Relaxed structures from a DFT study of these cases:
- dicarbonyl(methylcyclopentadienyl)(nitrosyl)molybdenum adsorbed on β-Si3N4(0001) with 6.0 OH and 6.0 NH per nm²
- the reaction O-H* + Mo(MeCp)(CO)2(NO) → O-Mo(CO)2(NO)* + MeCpH (Mo(MeCp)(CO)2(NO) = dicarbonyl(methylcyclopentadienyl)(nitrosyl)molybdenum) on β-Si3N4(0001) with 6.0 OH and 6.0 NH per nm²
- the reaction Mo(MeCp)(CO)2(NO) → Mo(MeCp)(CO)(NO)* + CO (Mo(MeCp)(CO)2(NO) = dicarbonyl(methylcyclopentadienyl)(nitrosyl)molybdenum) on β-Si3N4(0001) with 6.0 OH and 6.0 NH per nm²

They can include metastable forms and reference structures, such as a clean host or a free molecule. Learned potentials proposed many of the starting structures, and made any amorphous part.

A slab (C8H43MoN61O12Si45), relaxed in r2SCAN+rVV10 with the first 60 atoms held:
170
Lattice="13.1581 0 0 -6.5791 11.3953 0 0 0 30" pbc="T T F"
H 10.907 0.976 6
H 6.859 1.361 6
H 1.971 1.461 6
H 4.328 4.775 6
H 0.28 5.159 6
H 8.55 5.26 6
H -2.251 8.573 6
H 6.859 8.958 6
H 1.971 9.058 6
H 4.546 1.866 6.36
H -0.657 2.727 6.36
H 9.268 3.005 6.359
H -2.033 5.664 6.36
H 5.922 6.525 6.36
H 2.69 6.803 6.359
H 4.546 9.463 6.36
H -0.657 10.323 6.36
H -3.89 10.602 6.359
N 8.772 0 7.197
Si 10.487 0.212 7.197
Si 7.731 1.378 7.197
Si 1.52 2.207 7.197
N -0.203 2.392 7.197
N 4.609 2.426 7.197
N 8.752 2.779 7.197
N 2.193 3.798 7.197
Si 3.908 4.011 7.197
Si 1.152 5.177 7.197
Si 8.099 6.006 7.197
N -1.97 6.225 7.197
N 6.376 6.19 7.197
N 2.173 6.577 7.197
N -4.386 7.597 7.197
Si -2.672 7.809 7.197
Si 7.731 8.975 7.197
Si 1.52 9.804 7.197
N -0.203 9.989 7.197
N 4.609 10.023 7.197
N -4.406 10.375 7.197
N 4.386 0 8.649
N 10.985 1.02 8.649
N 1.97 1.372 8.649
N 6.782 1.406 8.649
Si 5.059 1.591 8.649
Si -1.152 2.42 8.649
Si 9.251 3.586 8.649
N -2.193 3.798 8.649
N 4.406 4.818 8.649
N 0.203 5.205 8.649
N 8.549 5.171 8.649
Si -1.52 5.39 8.649
Si 5.427 6.218 8.649
Si 2.672 7.384 8.649
N 4.386 7.597 8.649
N -2.173 8.617 8.649
N 1.97 8.969 8.649
N 6.782 9.003 8.649
Si 5.059 9.188 8.649
Si -1.152 10.017 8.649
Si -3.908 11.183 8.649
N 8.77 -0.001 10.118
Si 10.491 0.198 10.097
Si 7.74 1.391 10.098
Si 1.504 2.21 10.098
N -0.221 2.396 10.102
N 4.611 2.408 10.099
N 8.765 2.791 10.1
N 2.192 3.8 10.121
Si 3.913 3.997 10.097
Si 1.161 5.192 10.096
Si 8.086 6.007 10.098
N -1.966 6.205 10.101
N 6.36 6.195 10.098
N 2.188 6.59 10.099
N -4.384 7.596 10.114
Si -2.665 7.795 10.098
Si 7.741 8.985 10.098
Si 1.502 9.807 10.099
N -0.224 9.996 10.101
N 4.616 10.008 10.099
N -4.396 10.39 10.103
N 10.985 0.999 11.547
N 6.797 1.429 11.549
N 4.418 4.796 11.547
N 0.22 5.231 11.547
N 8.522 5.171 11.549
N 1.937 8.972 11.549
N 6.802 9.011 11.547
N 1.947 1.383 11.551
Si 5.076 1.584 11.562
Si -1.165 2.399 11.568
Si 9.244 3.601 11.566
Si -1.504 5.381 11.564
Si 5.415 6.209 11.56
Si 2.671 7.41 11.559
N -2.16 8.587 11.551
Si 5.084 9.191 11.567
Si -1.168 10.001 11.566
Si -3.923 11.201 11.571
N -2.191 3.794 11.664
N 4.39 7.602 11.658
N -2.2 11.394 11.669
Si 10.46 0.22 13.012
Si 7.728 1.362 13.017
Si 1.54 2.224 13.015
N -0.162 2.409 12.974
N 4.568 2.447 12.967
N 8.755 2.735 12.972
Si 3.895 4.024 13.01
Si 1.158 5.168 13.005
Si 8.111 6.012 13.014
N -2.011 6.232 12.978
N 6.407 6.214 12.969
N 2.192 6.535 12.963
Si -2.689 7.812 13.017
Si 7.729 8.948 13.015
Si 1.536 9.812 13.019
N -0.17 10.017 12.971
N 4.575 10.058 12.953
N -4.426 10.335 12.974
N 8.762 0 13.142
N 2.196 3.808 13.148
N 8.774 7.59 13.122
H 4.099 1.824 13.625
H 9.518 2.656 13.645
H -2.486 5.611 13.636
H 2.965 6.442 13.621
H 6.103 6.928 13.631
H -0.472 10.735 13.63
H -0.489 3.095 13.654
H 4.241 9.443 13.69
H -3.678 10.28 13.664
H 6.017 1.968 14.231
H -0.591 5.742 14.176
H 1.867 8.025 14.227
H -1.316 9.001 14.23
O 10.886 1.092 14.321
O 6.741 1.327 14.319
O 2.108 1.43 14.328
H 11.818 1.354 14.304
H 8.47 4.254 14.291
O 4.347 4.883 14.325
O 0.18 5.16 14.311
H 5.262 5.2 14.253
O 8.628 5.208 14.332
O -2.228 8.679 14.321
O 6.773 8.836 14.334
O 2.042 8.976 14.326
H 1.789 0.519 14.394
H 6.266 9.622 14.563
O -2.181 3.836 15.656
O -6.51 11.308 15.841
H 2.106 4.12 15.96
C -1.407 3.306 16.327
N -0.028 0.915 16.463
H 0.184 6.032 16.588
C 1.862 3.825 16.969
H 2.943 1.889 17.194
Mo -0.004 2.44 17.423
C 2.314 2.65 17.63
C 0.448 5.909 17.637
C 1.051 4.566 17.882
H 1.17 6.689 17.892
H -0.441 6.066 18.248
C 11.764 1.785 18.681
C 1.776 2.642 18.944
C 0.992 3.827 19.088
O 10.997 1.4 19.444
H 1.943 1.893 19.702
H 0.448 4.122 19.974

A slab (C8H43MoN61O12Si45), relaxed in r2SCAN+rVV10 with the first 60 atoms held:
170
Lattice="13.1581 0 0 -6.5791 11.3953 0 0 0 30" pbc="T T F"
H 10.907 0.976 6
H 6.859 1.361 6
H 1.971 1.461 6
H 4.328 4.775 6
H 0.28 5.159 6
H 8.55 5.26 6
H -2.251 8.573 6
H 6.859 8.958 6
H 1.971 9.058 6
H 4.546 1.866 6.36
H -0.657 2.727 6.36
H 9.268 3.005 6.359
H -2.033 5.664 6.36
H 5.922 6.525 6.36
H 2.69 6.803 6.359
H 4.546 9.463 6.36
H -0.657 10.323 6.36
H -3.89 10.602 6.359
N 8.772 0 7.197
Si 10.487 0.212 7.197
Si 7.731 1.378 7.197
Si 1.52 2.207 7.197
N -0.203 2.392 7.197
N 4.609 2.426 7.197
N 8.752 2.779 7.197
N 2.193 3.798 7.197
Si 3.908 4.011 7.197
Si 1.152 5.177 7.197
Si 8.099 6.006 7.197
N -1.97 6.225 7.197
N 6.376 6.19 7.197
N 2.173 6.577 7.197
N -4.386 7.597 7.197
Si -2.672 7.809 7.197
Si 7.731 8.975 7.197
Si 1.52 9.804 7.197
N -0.203 9.989 7.197
N 4.609 10.023 7.197
N -4.406 10.375 7.197
N 4.386 0 8.649
N 10.985 1.02 8.649
N 1.97 1.372 8.649
N 6.782 1.406 8.649
Si 5.059 1.591 8.649
Si -1.152 2.42 8.649
Si 9.251 3.586 8.649
N -2.193 3.798 8.649
N 4.406 4.818 8.649
N 0.203 5.205 8.649
N 8.549 5.171 8.649
Si -1.52 5.39 8.649
Si 5.427 6.218 8.649
Si 2.672 7.384 8.649
N 4.386 7.597 8.649
N -2.173 8.617 8.649
N 1.97 8.969 8.649
N 6.782 9.003 8.649
Si 5.059 9.188 8.649
Si -1.152 10.017 8.649
Si -3.908 11.183 8.649
N 8.77 -0.001 10.114
Si 10.49 0.199 10.098
Si 7.738 1.39 10.098
Si 1.505 2.21 10.097
N -0.221 2.394 10.099
N 4.613 2.409 10.1
N 8.764 2.79 10.098
N 2.193 3.8 10.118
Si 3.913 3.997 10.098
Si 1.162 5.191 10.098
Si 8.084 6.008 10.097
N -1.967 6.205 10.099
N 6.358 6.198 10.1
N 2.189 6.591 10.101
N -4.385 7.597 10.122
Si -2.664 7.794 10.096
Si 7.74 8.988 10.098
Si 1.503 9.806 10.098
N -0.222 9.995 10.101
N 4.616 10.007 10.103
N -4.394 10.389 10.102
N 10.982 0.999 11.547
N 1.952 1.383 11.546
N 6.796 1.43 11.549
N 4.417 4.795 11.548
N 0.221 5.23 11.548
N 8.524 5.172 11.547
N -2.159 8.59 11.547
Si 5.075 1.589 11.566
Si -1.162 2.397 11.567
Si 9.248 3.601 11.56
Si -1.498 5.377 11.558
Si 5.413 6.207 11.562
Si 2.665 7.406 11.566
N 1.938 8.973 11.55
N 6.803 9.017 11.552
Si 5.082 9.192 11.572
Si -1.166 10.006 11.564
Si -3.918 11.205 11.567
N 4.382 0 11.664
N -2.191 3.793 11.658
N 4.387 7.603 11.67
Si 10.464 0.229 13.016
Si 7.73 1.365 13.014
Si 1.539 2.227 13.011
N -0.156 2.403 12.953
N 4.569 2.446 12.972
N 8.757 2.74 12.969
Si 3.893 4.021 13.016
Si 1.148 5.158 13.019
Si 8.116 6.01 13.011
N -2.012 6.231 12.963
N 6.414 6.216 12.967
N 2.175 6.537 12.972
Si -2.682 7.809 13.005
Si 7.736 8.95 13.016
Si 1.532 9.818 13.016
N -0.176 10.018 12.978
N 4.585 10.06 12.976
N -4.411 10.331 12.973
N 8.765 0.002 13.121
N 2.197 3.808 13.14
N -4.379 7.589 13.15
H 4.119 1.824 13.645
H 9.527 2.647 13.632
H -2.479 5.608 13.621
H 2.947 6.439 13.63
H 6.11 6.933 13.625
H -0.477 10.74 13.636
H -0.522 2.998 13.691
H 4.156 9.44 13.661
H -3.655 10.274 13.655
H 5.273 5.2 14.233
H -0.561 5.765 14.23
H 1.874 8.036 14.231
H -1.31 9.034 14.177
H 1.84 0.486 14.308
O 10.844 1.111 14.334
O 6.776 1.319 14.332
O 2.083 1.423 14.321
H 6.028 1.933 14.292
H 8.45 4.238 14.254
O 4.355 4.894 14.318
O 0.173 5.136 14.326
O 8.634 5.19 14.326
O -2.2 8.659 14.312
O 6.764 8.86 14.329
O 2.053 8.987 14.321
H 6.12 9.581 14.373
H 11.778 1.157 14.565
O -2.161 11.378 15.647
O 13.057 0.005 15.845
H -4.056 7.531 15.978
C -3.007 10.978 16.323
N -5.765 10.983 16.467
H -1.435 8.258 16.602
C -4.188 7.894 16.986
H 6.753 7.929 17.214
Mo -4.454 10.203 17.428
C -1.675 8.081 17.648
C 7.727 8.094 17.648
H -1.362 7.062 17.893
C -3.139 8.23 17.895
H -1.093 8.765 18.266
C 2.258 0.349 18.674
C 7.992 8.569 18.96
C -3.748 8.656 19.101
O 2.312 1.211 19.43
H 7.262 8.801 19.719
H -3.219 8.985 19.984

A slab (C8H43MoN61O12Si45), relaxed in r2SCAN+rVV10 with the first 60 atoms held:
170
Lattice="13.1581 0 0 -6.5791 11.3953 0 0 0 30" pbc="T T F"
H 10.907 0.976 6
H 6.859 1.361 6
H 1.971 1.461 6
H 4.328 4.775 6
H 0.28 5.159 6
H 8.55 5.26 6
H -2.251 8.573 6
H 6.859 8.958 6
H 1.971 9.058 6
H 4.546 1.866 6.36
H -0.657 2.727 6.36
H 9.268 3.005 6.359
H -2.033 5.664 6.36
H 5.922 6.525 6.36
H 2.69 6.803 6.359
H 4.546 9.463 6.36
H -0.657 10.323 6.36
H -3.89 10.602 6.359
N 8.772 0 7.197
Si 10.487 0.212 7.197
Si 7.731 1.378 7.197
Si 1.52 2.207 7.197
N -0.203 2.392 7.197
N 4.609 2.426 7.197
N 8.752 2.779 7.197
N 2.193 3.798 7.197
Si 3.908 4.011 7.197
Si 1.152 5.177 7.197
Si 8.099 6.006 7.197
N -1.97 6.225 7.197
N 6.376 6.19 7.197
N 2.173 6.577 7.197
N -4.386 7.597 7.197
Si -2.672 7.809 7.197
Si 7.731 8.975 7.197
Si 1.52 9.804 7.197
N -0.203 9.989 7.197
N 4.609 10.023 7.197
N -4.406 10.375 7.197
N 4.386 0 8.649
N 10.985 1.02 8.649
N 1.97 1.372 8.649
N 6.782 1.406 8.649
Si 5.059 1.591 8.649
Si -1.152 2.42 8.649
Si 9.251 3.586 8.649
N -2.193 3.798 8.649
N 4.406 4.818 8.649
N 0.203 5.205 8.649
N 8.549 5.171 8.649
Si -1.52 5.39 8.649
Si 5.427 6.218 8.649
Si 2.672 7.384 8.649
N 4.386 7.597 8.649
N -2.173 8.617 8.649
N 1.97 8.969 8.649
N 6.782 9.003 8.649
Si 5.059 9.188 8.649
Si -1.152 10.017 8.649
Si -3.908 11.183 8.649
N 8.77 -0.001 10.114
Si 10.489 0.199 10.098
Si 7.738 1.39 10.098
Si 1.505 2.21 10.097
N -0.221 2.393 10.099
N 4.614 2.409 10.1
N 8.764 2.79 10.098
N 2.193 3.8 10.117
Si 3.914 3.997 10.099
Si 1.162 5.19 10.098
Si 8.084 6.008 10.097
N -1.967 6.206 10.099
N 6.358 6.198 10.1
N 2.189 6.59 10.1
N -4.386 7.598 10.124
Si -2.664 7.795 10.098
Si 7.741 8.989 10.098
Si 1.503 9.806 10.098
N -0.223 9.993 10.102
N 4.615 10.006 10.103
N -4.393 10.389 10.101
N 1.953 1.382 11.545
N 6.798 1.431 11.55
N 4.418 4.794 11.549
N 0.221 5.231 11.548
N 8.523 5.173 11.547
N 1.939 8.973 11.55
N 10.985 0.995 11.55
Si 5.077 1.589 11.567
Si -1.162 2.396 11.566
Si 9.248 3.601 11.559
Si -1.498 5.375 11.557
Si 5.412 6.205 11.562
Si 2.664 7.405 11.565
N -2.16 8.588 11.553
N 6.803 9.025 11.553
Si 5.082 9.189 11.569
Si -1.166 10.004 11.567
Si -3.913 11.206 11.564
N 4.386 0 11.659
N 10.967 3.791 11.655
N 4.387 7.602 11.668
N -0.156 2.404 12.948
Si 10.466 0.226 13.018
Si 7.732 1.363 13.015
Si 1.538 2.227 13.009
N 4.571 2.444 12.973
N 8.761 2.738 12.968
Si 3.894 4.019 13.018
Si 1.148 5.158 13.019
Si 8.115 6.013 13.01
N -2.017 6.225 12.961
N 6.414 6.22 12.966
N 2.176 6.536 12.971
Si -2.679 7.805 13.012
Si 7.74 8.957 13.016
Si 1.53 9.818 13.015
N -0.176 10.015 12.978
N 4.582 10.05 12.983
N -4.397 10.332 12.971
N 8.768 0 13.119
N 2.197 3.808 13.141
N -4.381 7.593 13.156
H 4.128 1.821 13.65
H 9.528 2.653 13.634
H -2.479 5.601 13.621
H 2.951 6.433 13.626
H 6.11 6.938 13.623
H 4.102 9.429 13.636
H -3.634 10.271 13.646
H -0.488 10.72 13.648
H -0.531 2.978 13.698
H 5.274 5.199 14.234
H -0.562 5.767 14.232
H 1.881 8.035 14.226
H -1.31 9.001 14.234
H 6.031 9.55 14.244
H 1.886 0.47 14.268
O 10.849 1.097 14.343
O 6.785 1.32 14.336
O 2.069 1.42 14.318
H 6.033 1.929 14.3
H 8.444 4.239 14.254
O 4.355 4.894 14.318
O 0.173 5.14 14.326
O 8.631 5.19 14.325
O -2.203 8.629 14.335
O 6.751 8.901 14.318
O 2.061 8.986 14.316
H 11.769 1.103 14.625
O -2.204 11.385 15.387
H -4.198 7.542 15.814
O -0.09 0.218 16.115
N -2.998 10.961 16.147
C -5.723 11.136 16.577
C -4.251 7.886 16.835
H 6.726 8.181 17.137
Mo -4.154 10.208 17.322
H -2.109 7.943 17.463
C 7.727 8.224 17.538
C -3.149 8.104 17.71
C 2.678 0.27 18.637
C 8.094 8.646 18.845
C -3.639 8.568 18.961
O 2.845 1.073 19.442
H 7.419 8.953 19.63
H -1.819 9.109 19.958
C -2.839 8.809 20.198
H -2.788 7.895 20.795
H -3.286 9.586 20.818

A slab (C8H43MoN61O12Si45), relaxed in r2SCAN+rVV10 with the first 60 atoms held:
170
Lattice="13.1581 0 0 -6.5791 11.3953 0 0 0 30" pbc="T T F"
H 10.907 0.976 6
H 6.859 1.361 6
H 1.971 1.461 6
H 4.328 4.775 6
H 0.28 5.159 6
H 8.55 5.26 6
H -2.251 8.573 6
H 6.859 8.958 6
H 1.971 9.058 6
H 4.546 1.866 6.36
H -0.657 2.727 6.36
H 9.268 3.005 6.359
H -2.033 5.664 6.36
H 5.922 6.525 6.36
H 2.69 6.803 6.359
H 4.546 9.463 6.36
H -0.657 10.323 6.36
H -3.89 10.602 6.359
N 8.772 0 7.197
Si 10.487 0.212 7.197
Si 7.731 1.378 7.197
Si 1.52 2.207 7.197
N -0.203 2.392 7.197
N 4.609 2.426 7.197
N 8.752 2.779 7.197
N 2.193 3.798 7.197
Si 3.908 4.011 7.197
Si 1.152 5.177 7.197
Si 8.099 6.006 7.197
N -1.97 6.225 7.197
N 6.376 6.19 7.197
N 2.173 6.577 7.197
N -4.386 7.597 7.197
Si -2.672 7.809 7.197
Si 7.731 8.975 7.197
Si 1.52 9.804 7.197
N -0.203 9.989 7.197
N 4.609 10.023 7.197
N -4.406 10.375 7.197
N 4.386 0 8.649
N 10.985 1.02 8.649
N 1.97 1.372 8.649
N 6.782 1.406 8.649
Si 5.059 1.591 8.649
Si -1.152 2.42 8.649
Si 9.251 3.586 8.649
N -2.193 3.798 8.649
N 4.406 4.818 8.649
N 0.203 5.205 8.649
N 8.549 5.171 8.649
Si -1.52 5.39 8.649
Si 5.427 6.218 8.649
Si 2.672 7.384 8.649
N 4.386 7.597 8.649
N -2.173 8.617 8.649
N 1.97 8.969 8.649
N 6.782 9.003 8.649
Si 5.059 9.188 8.649
Si -1.152 10.017 8.649
Si -3.908 11.183 8.649
N 8.771 -0.001 10.12
Si 10.492 0.197 10.098
Si 7.738 1.39 10.1
Si 1.506 2.209 10.1
N -0.22 2.397 10.098
N 4.615 2.409 10.102
N 8.764 2.79 10.098
N 2.193 3.799 10.119
Si 3.914 3.996 10.099
Si 1.162 5.19 10.097
Si 8.083 6.009 10.098
N -1.968 6.208 10.097
N 6.357 6.195 10.101
N 2.188 6.59 10.1
N -4.386 7.598 10.12
Si -2.666 7.797 10.098
Si 7.74 8.99 10.099
Si 1.503 9.806 10.098
N -0.222 9.993 10.101
N 4.614 10.004 10.101
N -4.393 10.39 10.102
N 10.996 0.991 11.548
N 0.22 5.235 11.547
N 8.519 5.173 11.548
N 1.941 1.379 11.555
N 6.801 1.43 11.554
Si 5.079 1.587 11.568
Si -1.167 2.403 11.558
Si 9.245 3.604 11.558
N 10.965 3.797 11.649
N 4.415 4.791 11.552
Si -1.502 5.381 11.554
Si 5.413 6.201 11.564
Si 2.667 7.407 11.561
N -2.16 8.587 11.552
N 1.938 8.973 11.551
N 6.803 9.026 11.553
Si 5.083 9.185 11.565
Si -1.166 10.003 11.567
Si -3.914 11.204 11.569
N 4.386 0 11.655
N 4.388 7.598 11.663
Si 10.472 0.222 13.019
Si 7.738 1.366 13.02
Si 1.529 2.224 13.019
N -0.173 2.432 12.962
N 4.565 2.44 12.974
N 8.771 2.735 12.965
Si 3.888 4.014 13.019
Si 1.151 5.164 13.014
Si 8.111 6.012 13.015
N -2.021 6.224 12.964
N 6.408 6.215 12.972
N 2.185 6.537 12.973
Si -2.689 7.806 13.011
Si 7.74 8.96 13.02
Si 1.531 9.82 13.017
N -0.172 10.02 12.974
N 4.57 10.04 12.972
N -4.393 10.331 12.973
N 8.774 0.001 13.145
N 2.189 3.807 13.141
N 8.771 7.591 13.143
H 9.54 2.643 13.628
H -0.484 3.138 13.628
H -2.509 5.603 13.609
H 2.971 6.415 13.614
H 6.107 6.934 13.63
H 4.102 9.419 13.632
H -0.497 10.716 13.647
H 4.137 1.815 13.659
H -3.641 10.288 13.662
H 11.854 1.401 14.237
H 8.451 4.234 14.249
H 5.261 5.197 14.246
H -0.604 5.741 14.171
H 1.907 8.007 14.156
H 1.882 0.476 14.328
O 10.936 1.094 14.315
O 6.786 1.349 14.337
O 2.027 1.432 14.347
H 6.027 1.948 14.273
O 4.342 4.892 14.32
O 0.158 5.15 14.311
O 8.638 5.184 14.32
O -2.225 8.628 14.336
O 6.757 8.916 14.324
H -1.324 8.985 14.272
O 2.058 8.96 14.305
H 6.032 9.559 14.251
O 4.365 0.024 15.254
H 0.018 7.466 15.875
N -1.531 10.934 16.091
O 8.732 0.102 16.525
H 2.566 8.344 16.701
C 1.143 11.035 16.815
H -2.433 7.818 16.929
C -0.203 7.822 16.87
C -1.498 7.986 17.441
Mo -0.537 10.125 17.361
C 2.251 8.045 17.7
H 2.564 7.01 17.86
C 0.77 8.154 17.855
H 2.771 8.669 18.427
C 5.695 0.187 18.654
C -1.335 8.433 18.776
C 0.07 8.541 19.026
O 5.47 1.006 19.43
H -2.123 8.633 19.484
H 0.528 8.846 19.955

A slab (C8H43MoN61O12Si45), relaxed in r2SCAN+rVV10 with the first 60 atoms held:
170
Lattice="13.1581 0 0 -6.5791 11.3953 0 0 0 30" pbc="T T F"
H 10.907 0.976 6
H 6.859 1.361 6
H 1.971 1.461 6
H 4.328 4.775 6
H 0.28 5.159 6
H 8.55 5.26 6
H -2.251 8.573 6
H 6.859 8.958 6
H 1.971 9.058 6
H 4.546 1.866 6.36
H -0.657 2.727 6.36
H 9.268 3.005 6.359
H -2.033 5.664 6.36
H 5.922 6.525 6.36
H 2.69 6.803 6.359
H 4.546 9.463 6.36
H -0.657 10.323 6.36
H -3.89 10.602 6.359
N 8.772 0 7.197
Si 10.487 0.212 7.197
Si 7.731 1.378 7.197
Si 1.52 2.207 7.197
N -0.203 2.392 7.197
N 4.609 2.426 7.197
N 8.752 2.779 7.197
N 2.193 3.798 7.197
Si 3.908 4.011 7.197
Si 1.152 5.177 7.197
Si 8.099 6.006 7.197
N -1.97 6.225 7.197
N 6.376 6.19 7.197
N 2.173 6.577 7.197
N -4.386 7.597 7.197
Si -2.672 7.809 7.197
Si 7.731 8.975 7.197
Si 1.52 9.804 7.197
N -0.203 9.989 7.197
N 4.609 10.023 7.197
N -4.406 10.375 7.197
N 4.386 0 8.649
N 10.985 1.02 8.649
N 1.97 1.372 8.649
N 6.782 1.406 8.649
Si 5.059 1.591 8.649
Si -1.152 2.42 8.649
Si 9.251 3.586 8.649
N -2.193 3.798 8.649
N 4.406 4.818 8.649
N 0.203 5.205 8.649
N 8.549 5.171 8.649
Si -1.52 5.39 8.649
Si 5.427 6.218 8.649
Si 2.672 7.384 8.649
N 4.386 7.597 8.649
N -2.173 8.617 8.649
N 1.97 8.969 8.649
N 6.782 9.003 8.649
Si 5.059 9.188 8.649
Si -1.152 10.017 8.649
Si -3.908 11.183 8.649
N 8.772 0.001 10.117
Si 10.492 0.198 10.097
Si 7.738 1.39 10.1
Si 1.506 2.209 10.099
N -0.219 2.397 10.097
N 4.615 2.408 10.102
N 8.764 2.791 10.098
N 2.194 3.798 10.118
Si 3.914 3.995 10.1
Si 1.163 5.189 10.098
Si 8.08 6.008 10.097
N -1.966 6.208 10.097
N 6.355 6.197 10.102
N 2.185 6.592 10.102
N -4.387 7.597 10.122
Si -2.666 7.795 10.095
Si 7.74 8.989 10.099
Si 1.505 9.807 10.099
N -0.221 9.993 10.102
N 4.614 10.004 10.101
N -4.393 10.389 10.101
N 11 0.992 11.546
N 0.22 5.224 11.547
N 8.516 5.174 11.548
N -2.164 8.589 11.547
N 1.938 1.375 11.553
N 6.802 1.431 11.555
Si 5.08 1.588 11.57
Si -1.166 2.406 11.556
Si 9.246 3.607 11.557
N -2.194 3.798 11.648
N 4.413 4.79 11.552
Si -1.498 5.382 11.555
Si 5.407 6.201 11.565
Si 2.658 7.406 11.569
N 1.943 8.979 11.553
N 6.801 9.027 11.553
Si 5.078 9.183 11.565
Si -1.164 10.001 11.567
Si -3.91 11.204 11.565
N 4.389 0 11.657
N 4.382 7.597 11.666
Si 10.476 0.222 13.014
Si 7.742 1.368 13.018
Si 1.525 2.219 13.019
N -0.177 2.431 12.962
N 4.565 2.441 12.974
N 8.771 2.741 12.966
Si 3.885 4.015 13.021
Si 1.149 5.159 13.017
Si 8.107 6.012 13.014
N -2.02 6.231 12.955
N 6.406 6.218 12.97
N 2.163 6.537 12.968
Si -2.693 7.804 13.002
Si 7.738 8.961 13.016
Si 1.535 9.823 13.019
N -0.171 10.012 12.98
N 4.575 10.039 12.975
N -4.388 10.329 12.971
N 8.78 0.006 13.129
N 2.187 3.798 13.142
N 8.767 7.592 13.153
H 9.546 2.642 13.622
H -0.481 3.147 13.62
H -2.462 5.605 13.626
H 6.097 6.927 13.634
H 4.098 9.421 13.631
H -3.62 10.264 13.64
H 4.141 1.818 13.662
H 2.906 6.488 13.663
H -0.495 10.71 13.652
H 11.851 1.412 14.226
H 8.449 4.224 14.224
H -1.323 8.981 14.236
H 6.025 9.561 14.239
H 1.881 0.443 14.257
O 10.937 1.092 14.315
O 6.808 1.334 14.348
O 2.006 1.401 14.339
H 6.047 1.93 14.318
O 4.341 4.884 14.326
O 0.173 5.109 14.326
H 5.261 5.186 14.256
O 8.622 5.176 14.32
H -0.517 5.788 14.305
O -2.229 8.641 14.317
O 6.764 8.935 14.33
O 2.085 9.033 14.338
H 1.786 8.118 14.416
O 4.426 0.076 15.241
H -3.057 6.486 16.157
N -2.118 10.834 16.235
H -4.757 8.636 16.314
O 0.11 7.975 16.507
C -0.694 8.66 16.969
C -3.077 6.406 17.243
C -4.314 8.686 17.3
H 9.343 5.641 17.498
H -2.103 6.06 17.591
Mo -2.204 9.724 17.656
C -3.454 7.708 17.866
H -5.105 10.615 18.11
C -4.504 9.73 18.251
C -0.979 10.811 18.781
C -3.105 8.16 19.177
C -3.757 9.406 19.41
O 6.276 0.049 19.46
H -2.481 7.627 19.878
H -3.697 9.995 20.311
